Relaxed structures: In0.75Ga0.25As0.75P0.25/InP on InP(001)

Each layer is strained to the substrate's lattice, and an alloy is one quasirandom cell.

A superlattice of the two layers (As19Ga6In42P29), relaxed in r2SCAN:
96
Lattice="8.3226 0 0 0 8.3226 0 0 0 35.5611" pbc="T T T"
Ga 4.199 4.167 0.728
In 0.014 8.319 0.667
Ga 4.159 8.319 0.67
In 8.294 4.166 0.755
P 6.123 4.166 2.127
As 2.185 8.308 2.127
As 6.146 8.321 2.086
As 2.202 4.177 2.174
In 6.172 2.103 3.622
In 6.183 6.222 3.632
In 2.148 2.061 3.704
In 2.146 6.264 3.759
As 8.293 2.089 5.138
As 8.276 6.234 5.192
As 4.193 1.986 5.318
As 4.223 6.343 5.351
In 8.244 0.026 6.735
Ga 4.24 0.018 6.785
In 8.244 4.134 6.752
In 4.223 4.151 6.775
As 2.175 8.317 8.126
P 6.14 0.095 8.229
As 2.073 4.174 8.219
P 6.229 4.067 8.319
Ga 6.184 2.064 9.626
In 2.133 2.063 9.716
In 6.222 6.263 9.663
In 2.096 6.266 9.75
As 8.196 2.059 11.028
P 8.295 6.255 11.12
As 4.283 2.084 11.233
As 4.192 6.238 11.322
Ga 4.204 0.017 12.63
In 8.249 4.174 12.572
In 8.29 8.302 12.592
Ga 4.238 4.144 12.661
As 2.174 0.017 14.015
As 2.159 4.142 13.992
P 6.16 4.164 14.059
As 6.155 8.318 14.096
In 2.109 2.087 15.606
In 6.211 2.131 15.595
In 2.121 6.233 15.573
In 6.199 6.189 15.604
As 8.319 2.091 17.135
As 0.007 6.23 17.115
As 4.163 2.091 17.201
As 4.151 6.229 17.203
In 0.007 4.166 18.72
In 8.316 8.316 18.696
In 4.164 0 18.752
In 4.153 4.159 18.776
P 2.065 4.161 20.222
P 6.256 4.163 20.209
P 2.065 8.322 20.194
P 6.255 8.32 20.202
In 2.073 2.073 21.681
In 6.25 2.079 21.677
In 2.074 6.248 21.681
In 6.248 6.242 21.68
P 4.163 2.078 23.141
P 4.162 6.243 23.144
P 8.322 2.078 23.154
P 0 6.243 23.154
In 4.163 0 24.618
In 0.001 4.161 24.62
In 4.162 4.16 24.616
In 0 8.322 24.62
P 2.08 -0.001 26.085
P 6.245 -0.001 26.087
P 2.08 4.161 26.087
P 6.244 4.161 26.089
In 2.075 2.079 27.555
In 6.25 2.078 27.558
In 2.075 6.243 27.557
In 6.25 6.244 27.559
P 0.003 2.077 29.041
P 4.162 2.075 29.009
P 0.002 6.246 29.042
P 4.162 6.247 29.012
In 0.007 0.001 30.526
In 4.16 0.001 30.482
In 0.001 4.161 30.511
In 4.165 4.16 30.463
P 2.107 4.16 31.949
P 2.105 0.001 31.983
P 6.223 0.003 31.969
P 6.22 4.159 31.955
In 2.127 2.098 33.438
In 6.202 2.087 33.435
In 2.128 6.225 33.434
In 6.202 6.236 33.426
P 0.003 2.105 34.829
P 0.001 6.218 34.819
P 4.166 2.094 34.993
P 4.168 6.23 34.984
